Relaxed structures from a DFT study of the Pd3Si-terminated Fe2P-type Pd2Si(0001) / 2.8 O atoms per nm² / Pd3Si2-terminated Fe2P-type Pd2Si(0001) junction

They can include metastable forms and reference structures, such as a clean host or a free molecule. Learned potentials proposed many of the starting structures, and made any amorphous part.

The stack (O3Pd126Si63), relaxed in r2SCAN under constraints:
192
Lattice="11.2092 0 0 -5.6046 9.7074 0 0 0 37" pbc="T T F"
Si 7.473 0 6.5
Pd 1.868 0.689 6.5
Pd 5.267 1.274 6.5
Pd 9.679 1.274 6.5
Si 1.868 3.236 6.5
Pd 7.473 3.925 6.5
Pd -0.338 4.509 6.5
Pd 4.074 4.509 6.5
Si -3.736 6.472 6.5
Pd 1.868 7.16 6.5
Pd -1.531 7.745 6.5
Pd 5.267 7.745 6.5
Si 0 0 8.251
Si 3.736 0 8.251
Pd 7.473 1.713 8.251
Pd 0.385 2.379 8.251
Pd 3.352 2.379 8.251
Si -1.868 3.236 8.251
Si 5.605 3.236 8.251
Pd 1.868 4.949 8.251
Pd -2.253 5.615 8.251
Pd 5.989 5.615 8.251
Si 0 6.472 8.251
Si 3.736 6.472 8.251
Pd -3.736 8.185 8.251
Pd 0.385 8.851 8.251
Pd 3.352 8.851 8.251
Si 7.473 0 10.001
Pd 1.868 0.689 10.001
Pd 5.267 1.274 10.001
Pd 9.679 1.274 10.001
Si 1.868 3.236 10.001
Pd 7.473 3.925 10.001
Pd -0.338 4.509 10.001
Pd 4.074 4.509 10.001
Si -3.736 6.472 10.001
Pd 1.868 7.16 10.001
Pd -1.531 7.745 10.001
Pd 5.267 7.745 10.001
Si 5.602 3.223 11.64
Si -0.002 0.004 11.677
Pd 0.37 2.398 11.741
Si -1.863 3.243 11.705
Pd -2.26 5.628 11.748
Si -0.009 6.469 11.715
Si 3.732 6.476 11.688
Pd -3.716 8.175 11.744
Pd 0.394 8.856 11.73
Si -1.867 9.69 11.712
Pd 7.488 1.714 11.801
Pd 3.327 2.347 11.784
Pd 1.861 4.945 11.768
Pd 5.986 5.622 11.805
Pd 3.339 8.837 11.758
Pd 1.633 0.639 13.521
Pd 5.239 1.156 13.507
Si 1.793 3.223 13.533
Pd -0.393 4.488 13.53
Pd 4.051 4.463 13.489
Si -3.688 6.517 13.54
Pd 1.759 7.175 13.505
Pd -1.503 7.742 13.519
Pd 5.339 7.929 13.534
Pd 9.759 1.152 13.565
Pd 7.59 3.941 13.556
Si 1.905 9.665 13.551
Si 5.631 3.191 14.722
Si 3.741 6.486 14.786
Pd 3.28 2.266 15.169
Si 9.344 3.219 15.214
Pd 6.012 5.744 15.242
Si -1.879 9.656 15.215
Pd 7.492 1.628 15.281
Pd 1.881 4.965 15.252
Pd -2.267 5.658 15.327
Si -0.02 6.47 15.31
Pd -3.669 8.181 15.34
Pd 0.388 8.875 15.296
Si -0.011 0.045 15.362
Pd 0.366 2.448 15.366
Pd 3.314 8.75 15.402
O 5.722 3.583 16.346
Pd 1.763 0.734 17.117
Pd 9.659 1.197 17.147
Si 1.887 3.259 17.121
Pd 3.866 6.092 17.13
Pd 8.12 3.77 17.156
Pd -0.203 4.667 17.166
Si 7.466 6.472 17.18
Pd 1.389 7.158 17.183
Pd -1.486 7.644 17.193
Pd 5.511 8.186 17.186
Si 1.784 9.67 17.183
Pd 4.855 0.738 17.273
O 3.463 3.826 17.52
Si 4.929 3.014 17.688
Pd 0.394 2.464 18.902
O 5.779 3.563 18.923
Si -0.005 0.069 18.976
Pd 7.37 1.64 18.961
Pd -2.301 5.621 19.013
Si -0.068 6.445 19.039
Pd -3.663 8.179 19.032
Pd 3.319 8.812 18.964
Si 9.312 3.171 19.076
Pd 1.822 5.043 19.135
Pd 6.012 5.727 19.082
Pd 0.424 8.799 19.134
Pd 3.214 2.068 19.291
Si -1.827 9.557 19.287
Si 3.772 6.525 19.496
Pd 9.641 1.32 20.728
Si 7.504 0.014 20.801
Pd 1.484 0.612 20.845
Si 1.739 3.222 20.807
Pd -0.453 4.42 20.81
Si -3.7 6.461 20.817
Pd 5.342 7.896 20.8
Pd 5.231 1.101 20.947
Pd 7.693 3.873 20.888
Pd 3.979 4.53 20.912
Pd 1.882 7.184 20.899
Pd -1.482 7.629 20.86
Si 5.571 3.19 22.429
Pd 3.274 2.314 22.509
Pd 5.985 5.594 22.512
Pd 7.458 1.672 22.585
Pd 0.324 2.389 22.635
Pd 1.8 4.923 22.599
Si 3.725 6.442 22.586
Pd -3.707 8.161 22.611
Pd 3.361 8.854 22.581
Si -1.85 9.669 22.645
Si 9.293 3.225 22.654
Pd -2.267 5.616 22.66
Si -0.024 6.44 22.682
Pd 0.401 8.788 22.659
Si 5.595 9.689 22.698
Pd 5.24 1.282 24.332
Si 1.871 3.204 24.335
Pd 7.397 3.887 24.341
Pd 4.081 4.435 24.301
Si 7.416 6.429 24.344
Pd 5.239 7.69 24.337
Si 1.854 9.688 24.348
Pd 1.851 0.668 24.351
Pd 9.642 1.256 24.367
Pd -0.361 4.487 24.39
Pd 1.91 7.121 24.36
Pd -1.555 7.726 24.392
Pd 7.446 1.68 26.101
Pd 0.358 2.347 26.101
Pd 3.325 2.347 26.101
Si 5.578 3.203 26.101
Si 9.314 3.203 26.101
Pd 1.841 4.916 26.101
Pd -2.28 5.583 26.101
Pd 5.962 5.583 26.101
Si -0.027 6.439 26.101
Si 3.71 6.439 26.101
Pd -3.763 8.152 26.101
Pd 0.358 8.818 26.101
Pd 3.325 8.818 26.101
Si -1.895 9.675 26.101
Si 5.578 9.675 26.101
Pd 1.841 0.656 27.852
Pd 5.24 1.241 27.852
Pd 9.652 1.241 27.852
Si 1.841 3.203 27.852
Pd 7.446 3.892 27.852
Pd -0.364 4.477 27.852
Pd 4.047 4.477 27.852
Si 7.446 6.439 27.852
Pd 1.841 7.128 27.852
Pd -1.557 7.713 27.852
Pd 5.24 7.713 27.852
Si 1.841 9.675 27.852
Pd 7.446 1.68 29.602
Pd 0.358 2.347 29.602
Pd 3.325 2.347 29.602
Si 5.578 3.203 29.602
Si 9.314 3.203 29.602
Pd 1.841 4.916 29.602
Pd -2.28 5.583 29.602
Pd 5.962 5.583 29.602
Si -0.027 6.439 29.602
Si 3.71 6.439 29.602
Pd -3.763 8.152 29.602
Pd 0.358 8.818 29.602
Pd 3.325 8.818 29.602
Si -1.895 9.675 29.602
Si 5.578 9.675 29.602

The stack (O3Pd126Si63), relaxed in r2SCAN under constraints:
192
Lattice="11.2092 0 0 -5.6046 9.7074 0 0 0 37" pbc="T T F"
Si 7.473 0 6.5
Pd 1.868 0.689 6.5
Pd 5.267 1.274 6.5
Pd 9.679 1.274 6.5
Si 1.868 3.236 6.5
Pd 7.473 3.925 6.5
Pd -0.338 4.509 6.5
Pd 4.074 4.509 6.5
Si -3.736 6.472 6.5
Pd 1.868 7.16 6.5
Pd -1.531 7.745 6.5
Pd 5.267 7.745 6.5
Si 0 0 8.251
Si 3.736 0 8.251
Pd 7.473 1.713 8.251
Pd 0.385 2.379 8.251
Pd 3.352 2.379 8.251
Si -1.868 3.236 8.251
Si 5.605 3.236 8.251
Pd 1.868 4.949 8.251
Pd -2.253 5.615 8.251
Pd 5.989 5.615 8.251
Si 0 6.472 8.251
Si 3.736 6.472 8.251
Pd -3.736 8.185 8.251
Pd 0.385 8.851 8.251
Pd 3.352 8.851 8.251
Si 7.473 0 10.001
Pd 1.868 0.689 10.001
Pd 5.267 1.274 10.001
Pd 9.679 1.274 10.001
Si 1.868 3.236 10.001
Pd 7.473 3.925 10.001
Pd -0.338 4.509 10.001
Pd 4.074 4.509 10.001
Si -3.736 6.472 10.001
Pd 1.868 7.16 10.001
Pd -1.531 7.745 10.001
Pd 5.267 7.745 10.001
Si 0.013 0.008 11.687
Pd 0.38 2.4 11.744
Si -1.856 3.239 11.7
Si 5.608 3.231 11.655
Pd -2.26 5.621 11.745
Si -0.011 6.462 11.714
Si 3.72 6.484 11.705
Pd 0.395 8.843 11.724
Si -1.858 9.692 11.691
Pd 7.495 1.713 11.791
Pd 3.331 2.351 11.794
Pd 1.842 4.936 11.77
Pd 5.984 5.633 11.805
Pd -3.705 8.18 11.755
Pd 3.358 8.861 11.751
Pd 1.628 0.65 13.535
Pd 5.272 1.135 13.478
Pd 7.591 3.935 13.543
Pd 4.032 4.495 13.483
Si -3.688 6.512 13.544
Pd 1.832 7.188 13.462
Pd -1.483 7.681 13.531
Pd 5.335 7.947 13.541
Si 1.926 9.677 13.541
Pd 9.766 1.201 13.594
Si 1.786 3.231 13.564
Pd -0.435 4.434 13.562
Si 5.63 3.182 14.713
Si 3.72 6.506 14.854
Pd 3.358 2.22 15.113
Pd 1.827 5.027 15.24
Pd 5.977 5.804 15.236
Si -1.844 9.621 15.159
Pd 7.478 1.628 15.292
Si 9.352 3.206 15.282
Si -0.07 6.463 15.332
Pd -3.658 8.199 15.338
Pd 0.42 8.835 15.26
Si -0.001 0.071 15.371
Pd 0.426 2.457 15.439
Pd -2.312 5.637 15.366
Pd 3.306 8.774 15.398
O 5.865 3.704 16.293
O 3.451 3.559 16.942
Pd 4.851 0.754 17.12
Pd 1.739 0.728 17.225
Pd 9.634 1.159 17.161
Pd -0.228 4.666 17.174
Si 7.451 6.49 17.197
Pd 1.366 7.144 17.194
Pd -1.526 7.661 17.217
Pd 5.49 8.189 17.15
Si 1.751 9.679 17.19
Si 1.833 3.231 17.3
Pd 8.129 3.725 17.253
Pd 3.834 6.086 17.256
Si 4.955 3.905 17.67
O 5.249 2.573 18.536
Si 11.134 0.009 19.006
Pd 7.323 1.655 19.05
Pd 0.27 2.42 18.989
Pd -2.336 5.623 19.042
Pd 5.913 5.67 19.016
Pd -3.715 8.171 19.045
Pd 3.254 8.746 18.961
Pd 1.812 4.942 19.117
Si -0.085 6.438 19.053
Pd 0.346 8.839 19.092
Si -1.914 9.636 19.133
Si 9.225 3.164 19.219
Pd 3.139 2.223 19.352
Si 3.692 6.473 19.607
Pd 9.593 1.201 20.76
Pd -0.479 4.464 20.842
Si 7.44 6.461 20.812
Pd 5.291 7.89 20.8
Si 1.798 9.676 20.806
Pd 1.48 0.609 20.866
Si 1.66 3.204 20.865
Pd 7.517 3.913 20.865
Pd 3.934 4.482 20.938
Pd 1.689 7.146 20.87
Pd -1.552 7.676 20.858
Pd 5.101 1.048 20.979
Si 5.509 3.173 22.401
Pd 5.905 5.597 22.531
Pd 7.396 1.666 22.56
Pd 3.2 2.312 22.568
Pd 0.231 2.375 22.645
Si 9.207 3.227 22.634
Pd 1.735 4.919 22.628
Si 3.643 6.42 22.638
Pd -3.782 8.146 22.624
Pd 3.271 8.801 22.581
Pd -2.346 5.611 22.655
Si -0.107 6.435 22.676
Pd 0.333 8.779 22.691
Si -1.932 9.658 22.656
Si 5.513 9.676 22.682
Pd 5.187 1.29 24.34
Pd 7.327 3.878 24.344
Pd 4.009 4.44 24.325
Pd 5.173 7.696 24.349
Pd 1.761 0.656 24.367
Pd 9.568 1.235 24.373
Si 1.786 3.196 24.355
Pd -0.439 4.484 24.4
Si 7.346 6.42 24.354
Pd 1.831 7.117 24.392
Pd -1.628 7.717 24.406
Si 1.79 9.69 24.356
Pd 7.377 1.677 26.114
Pd 0.289 2.343 26.114
Pd 3.256 2.343 26.114
Si 5.509 3.2 26.114
Si 9.245 3.2 26.114
Pd 1.772 4.913 26.114
Pd -2.349 5.579 26.114
Pd 5.893 5.579 26.114
Si -0.096 6.435 26.114
Si 3.64 6.435 26.114
Pd -3.832 8.149 26.114
Pd 0.289 8.815 26.114
Pd 3.256 8.815 26.114
Si -1.964 9.671 26.114
Si 5.509 9.671 26.114
Pd 1.772 0.653 27.865
Pd 5.171 1.237 27.865
Pd 9.583 1.237 27.865
Si 1.772 3.2 27.865
Pd 7.377 3.888 27.865
Pd -0.433 4.473 27.865
Pd 3.978 4.473 27.865
Si 7.377 6.435 27.865
Pd 1.772 7.124 27.865
Pd -1.627 7.709 27.865
Pd 5.171 7.709 27.865
Si 1.772 9.671 27.865
Pd 7.377 1.677 29.616
Pd 0.289 2.343 29.616
Pd 3.256 2.343 29.616
Si 5.509 3.2 29.616
Si 9.245 3.2 29.616
Pd 1.772 4.913 29.616
Pd -2.349 5.579 29.616
Pd 5.893 5.579 29.616
Si -0.096 6.435 29.616
Si 3.64 6.435 29.616
Pd -3.832 8.149 29.616
Pd 0.289 8.815 29.616
Pd 3.256 8.815 29.616
Si -1.964 9.671 29.616
Si 5.509 9.671 29.616

The stack (O3Pd124Si62), relaxed in r2SCAN under constraints:
189
Lattice="11.2092 0 0 -5.6046 9.7074 0 0 0 37" pbc="T T F"
Si 7.473 0 6.5
Pd 1.868 0.689 6.5
Pd 5.267 1.274 6.5
Pd 9.679 1.274 6.5
Si 1.868 3.236 6.5
Pd 7.473 3.925 6.5
Pd -0.338 4.509 6.5
Pd 4.074 4.509 6.5
Si -3.736 6.472 6.5
Pd 1.868 7.16 6.5
Pd -1.531 7.745 6.5
Pd 5.267 7.745 6.5
Si 0 0 8.251
Si 3.736 0 8.251
Pd 7.473 1.713 8.251
Pd 0.385 2.379 8.251
Pd 3.352 2.379 8.251
Si -1.868 3.236 8.251
Si 5.605 3.236 8.251
Pd 1.868 4.949 8.251
Pd -2.253 5.615 8.251
Pd 5.989 5.615 8.251
Si 0 6.472 8.251
Si 3.736 6.472 8.251
Pd -3.736 8.185 8.251
Pd 0.385 8.851 8.251
Pd 3.352 8.851 8.251
Si 7.473 0 10.001
Pd 1.868 0.689 10.001
Pd 5.267 1.274 10.001
Pd 9.679 1.274 10.001
Si 1.868 3.236 10.001
Pd 7.473 3.925 10.001
Pd -0.338 4.509 10.001
Pd 4.074 4.509 10.001
Si -3.736 6.472 10.001
Pd 1.868 7.16 10.001
Pd -1.531 7.745 10.001
Pd 5.267 7.745 10.001
Si 11.185 0.013 11.691
Pd 0.37 2.421 11.734
Si 5.593 3.192 11.723
Si -1.86 3.252 11.737
Pd -2.229 5.642 11.707
Si 0.03 6.481 11.714
Si 3.763 6.457 11.733
Pd -3.733 8.172 11.744
Pd 0.376 8.9 11.749
Si -1.879 9.695 11.741
Pd 7.491 1.719 11.766
Pd 3.308 2.332 11.775
Pd 1.912 4.939 11.791
Pd 6.002 5.562 11.808
Pd 3.313 8.822 11.754
Pd 5.27 7.769 13.449
Si 7.448 0.024 13.546
Pd 1.64 0.655 13.489
Pd 9.733 1.175 13.481
Pd -0.346 4.579 13.521
Si -3.652 6.435 13.49
Pd 1.712 7.179 13.518
Pd -1.498 7.767 13.489
Pd 5.329 1.406 13.583
Si 1.781 3.211 13.562
Pd 7.79 3.916 13.554
Pd 4.159 4.281 13.579
Si 3.736 6.412 14.794
Si -1.941 9.64 15.103
Si 11.133 0.014 15.244
Pd 3.152 2.215 15.193
Pd 6.038 5.576 15.189
Pd -3.788 8.125 15.175
Pd 7.569 1.709 15.306
Pd 0.315 2.455 15.32
Si 5.684 3.195 15.303
Pd 1.895 4.914 15.255
Si 0.066 6.512 15.348
Pd 3.314 8.752 15.268
Pd 0.353 8.95 15.336
Si -1.818 3.339 15.406
Pd -2.182 5.763 15.355
O 4.852 2.686 16.657
Pd 1.528 0.559 16.903
Pd 7.624 3.983 16.949
Pd 3.968 5.419 16.979
Si 7.484 0.004 17.059
Pd 9.718 1.162 17.061
Pd -0.228 4.623 17.073
Si 7.378 6.544 17.067
Pd 1.668 7.154 17.101
Pd 5.353 7.93 17.107
Pd -1.714 8.086 17.06
Si 4.01 3.092 18.047
O 3.25 1.592 18.189
Si -1.873 3.285 18.607
Pd 7.452 1.746 18.738
Pd 2.075 4.697 18.718
Pd -2.244 5.714 18.692
Si 0.038 6.481 18.728
Pd 0.331 2.439 18.798
Pd 0.324 8.967 18.755
Si -0.011 0.057 18.885
Si 3.698 0.139 18.89
Pd 6.063 5.568 18.867
Pd 3.318 8.826 18.861
Si 3.749 6.495 19.038
Pd -3.714 8.268 18.956
O 5.096 3.162 19.253
Si 7.411 0.077 20.516
Pd -0.226 4.732 20.503
Pd 1.727 7.11 20.472
Pd 5.164 1.258 20.599
Pd 9.692 1.252 20.595
Si 1.808 3.285 20.574
Pd 7.938 3.892 20.556
Si -3.65 6.401 20.56
Pd -1.416 7.626 20.575
Pd 5.261 7.699 20.614
Pd 1.771 0.794 20.661
Pd 4.013 4.705 20.742
Si 3.716 0.045 22.266
Si 11.169 0.014 22.302
Pd 7.444 1.748 22.321
Pd 3.334 2.43 22.348
Pd 6.075 5.591 22.331
Pd -3.716 8.199 22.277
Pd 3.291 8.835 22.274
Pd 0.381 8.902 22.314
Pd 0.336 2.454 22.361
Si 5.595 3.25 22.38
Si -1.879 3.268 22.425
Pd 1.841 4.978 22.399
Pd -2.218 5.663 22.42
Si 0.014 6.523 22.381
Si 3.765 6.476 22.387
Si 7.465 0.025 24.073
Pd 1.843 0.702 24.071
Pd 5.256 1.306 24.104
Pd 9.669 1.259 24.076
Si 1.86 3.252 24.096
Pd 7.487 3.94 24.119
Pd -0.339 4.546 24.14
Pd 4.091 4.533 24.099
Si -3.737 6.53 24.087
Pd 1.862 7.201 24.101
Pd -1.548 7.843 24.094
Pd 5.265 7.784 24.052
Si -0.002 0.031 25.841
Si 3.735 0.031 25.841
Pd 7.471 1.744 25.841
Pd 0.383 2.41 25.841
Pd 3.35 2.41 25.841
Si -1.87 3.267 25.841
Si 5.603 3.267 25.841
Pd 1.867 4.98 25.841
Pd -2.255 5.646 25.841
Pd 5.988 5.646 25.841
Si -0.002 6.503 25.841
Si 3.735 6.503 25.841
Pd -3.738 8.216 25.841
Pd 0.383 8.882 25.841
Pd 3.35 8.882 25.841
Si 7.471 0.031 27.591
Pd 1.866 0.72 27.591
Pd 5.265 1.304 27.591
Pd 9.677 1.304 27.591
Si 1.867 3.267 27.591
Pd 7.471 3.956 27.591
Pd -0.339 4.54 27.591
Pd 4.072 4.54 27.591
Si -3.738 6.503 27.591
Pd 1.867 7.191 27.591
Pd -1.532 7.776 27.591
Pd 5.265 7.776 27.591
Si -0.002 0.031 29.342
Si 3.735 0.031 29.342
Pd 7.471 1.744 29.342
Pd 0.383 2.41 29.342
Pd 3.35 2.41 29.342
Si -1.87 3.267 29.342
Si 5.603 3.267 29.342
Pd 1.867 4.98 29.342
Pd -2.255 5.646 29.342
Pd 5.988 5.646 29.342
Si -0.002 6.503 29.342
Si 3.735 6.503 29.342
Pd -3.738 8.216 29.342
Pd 0.383 8.882 29.342
Pd 3.35 8.882 29.342

The stack (O3Pd126Si63), relaxed in r2SCAN under constraints:
192
Lattice="11.2092 0 0 -5.6046 9.7074 0 0 0 37" pbc="T T F"
Si 7.473 0 6.5
Pd 1.868 0.689 6.5
Pd 5.267 1.274 6.5
Pd 9.679 1.274 6.5
Si 1.868 3.236 6.5
Pd 7.473 3.925 6.5
Pd -0.338 4.509 6.5
Pd 4.074 4.509 6.5
Si -3.736 6.472 6.5
Pd 1.868 7.16 6.5
Pd -1.531 7.745 6.5
Pd 5.267 7.745 6.5
Si 0 0 8.251
Si 3.736 0 8.251
Pd 7.473 1.713 8.251
Pd 0.385 2.379 8.251
Pd 3.352 2.379 8.251
Si -1.868 3.236 8.251
Si 5.605 3.236 8.251
Pd 1.868 4.949 8.251
Pd -2.253 5.615 8.251
Pd 5.989 5.615 8.251
Si 0 6.472 8.251
Si 3.736 6.472 8.251
Pd -3.736 8.185 8.251
Pd 0.385 8.851 8.251
Pd 3.352 8.851 8.251
Si 7.473 0 10.001
Pd 1.868 0.689 10.001
Pd 5.267 1.274 10.001
Pd 9.679 1.274 10.001
Si 1.868 3.236 10.001
Pd 7.473 3.925 10.001
Pd -0.338 4.509 10.001
Pd 4.074 4.509 10.001
Si -3.736 6.472 10.001
Pd 1.868 7.16 10.001
Pd -1.531 7.745 10.001
Pd 5.267 7.745 10.001
Si 5.595 3.237 11.613
Si 0.014 0.016 11.689
Pd 0.394 2.394 11.744
Si -1.859 3.236 11.71
Si -0.005 6.46 11.725
Si 3.733 6.502 11.691
Pd -3.713 8.185 11.743
Pd 0.4 8.818 11.735
Pd 3.367 8.883 11.743
Si -1.854 9.674 11.687
Pd 7.459 1.708 11.791
Pd 3.336 2.329 11.796
Pd 1.845 4.944 11.755
Pd -2.257 5.647 11.755
Pd 5.996 5.63 11.798
Pd 4.015 4.502 13.436
Pd 5.21 1.031 13.526
Si 1.817 3.22 13.547
Pd 7.614 3.917 13.515
Pd -0.429 4.454 13.504
Si -3.696 6.555 13.541
Pd 1.941 7.21 13.452
Pd 5.339 7.918 13.529
Si 1.909 9.672 13.538
Pd 1.598 0.61 13.563
Pd 9.728 1.258 13.556
Pd -1.551 7.762 13.586
Si 5.6 3.13 14.57
Si 3.8 6.519 14.963
Pd 1.816 5.106 15.139
Pd 6.042 5.652 15.133
Pd 3.324 2.17 15.169
Si 9.343 3.217 15.241
Pd 7.467 1.636 15.287
Pd -2.302 5.626 15.337
Si -0.065 6.469 15.349
Pd 0.438 8.778 15.321
Si -1.923 9.555 15.31
Si -0.016 0.074 15.405
Pd 0.414 2.496 15.367
Pd 3.369 8.832 15.367
Pd -3.824 8.136 15.509
O 5.535 3.612 16.169
O 3.068 4.148 16.765
Pd 1.721 0.735 17.131
Pd 9.687 1.265 17.056
Pd -0.257 4.661 17.137
Pd 4.864 7.118 17.15
Si 1.835 9.649 17.137
Pd 4.963 0.802 17.187
Si 7.447 6.298 17.201
Pd 1.71 7.075 17.213
Pd -1.492 7.635 17.166
Si 1.743 3.2 17.263
Pd 8.103 3.8 17.282
Si 5.817 2.948 17.661
Si 3.744 5.187 17.923
O 4.827 3.99 18.497
Pd -3.774 8.152 18.804
Pd 3.295 9.002 18.881
Si 5.561 9.679 18.876
Pd 7.327 1.699 18.955
Pd 0.29 2.331 19.015
Si 0.013 6.462 18.952
Pd 0.402 8.815 19.014
Pd 3.217 2.217 19.098
Pd -2.186 5.648 19.1
Si -1.928 9.622 19.071
Pd 1.695 4.796 19.235
Pd 6.207 5.655 19.206
Si 9.271 3.164 19.257
Pd 3.662 6.59 19.771
Pd 1.835 0.552 20.841
Pd 9.585 1.227 20.803
Si -3.674 6.572 20.836
Pd -1.614 7.87 20.824
Pd 5.495 8.157 20.807
Si 1.788 9.624 20.791
Pd 5.131 1.053 20.891
Si 1.778 3.038 20.886
Pd 7.624 3.864 20.922
Pd -0.51 4.292 20.926
Pd 1.317 7.076 20.942
Pd 4.002 4.229 21.017
Si 3.665 6.352 22.279
Si 5.578 3.143 22.458
Pd 5.949 5.603 22.466
Pd 3.276 8.71 22.497
Pd 7.414 1.605 22.572
Pd 0.324 2.239 22.649
Pd 1.781 4.845 22.593
Pd -2.279 5.612 22.644
Pd 3.275 2.226 22.669
Si 9.276 3.157 22.665
Pd -3.734 8.112 22.721
Pd 0.329 8.808 22.747
Si -1.895 9.625 22.715
Si 5.552 9.604 22.728
Si -0.052 6.401 22.806
Pd 7.35 3.84 24.314
Pd 4.064 4.428 24.326
Pd 5.171 7.625 24.342
Pd 1.814 0.604 24.426
Pd 9.612 1.155 24.354
Pd 5.257 1.268 24.4
Si 1.839 3.165 24.363
Pd -0.4 4.392 24.375
Si 7.364 6.35 24.357
Pd 1.896 7.058 24.359
Pd -1.576 7.653 24.443
Si 1.86 9.621 24.357
Pd 7.426 1.624 26.119
Pd 0.338 2.29 26.119
Pd 3.305 2.29 26.119
Si 5.558 3.147 26.119
Si 9.295 3.147 26.119
Pd 1.822 4.86 26.119
Pd -2.299 5.526 26.119
Pd 5.943 5.526 26.119
Si -0.046 6.382 26.119
Si 3.69 6.382 26.119
Pd -3.783 8.095 26.119
Pd 0.338 8.762 26.119
Pd 3.305 8.762 26.119
Si -1.915 9.618 26.119
Si 5.558 9.618 26.119
Pd 1.822 0.6 27.87
Pd 5.221 1.184 27.87
Pd 9.632 1.184 27.87
Si 1.822 3.147 27.87
Pd 7.426 3.835 27.87
Pd -0.384 4.42 27.87
Pd 4.028 4.42 27.87
Si 7.426 6.382 27.87
Pd 1.822 7.071 27.87
Pd -1.577 7.656 27.87
Pd 5.221 7.656 27.87
Si 1.822 9.618 27.87
Pd 7.426 1.624 29.62
Pd 0.338 2.29 29.62
Pd 3.305 2.29 29.62
Si 5.558 3.147 29.62
Si 9.295 3.147 29.62
Pd 1.822 4.86 29.62
Pd -2.299 5.526 29.62
Pd 5.943 5.526 29.62
Si -0.046 6.382 29.62
Si 3.69 6.382 29.62
Pd -3.783 8.095 29.62
Pd 0.338 8.762 29.62
Pd 3.305 8.762 29.62
Si -1.915 9.618 29.62
Si 5.558 9.618 29.62
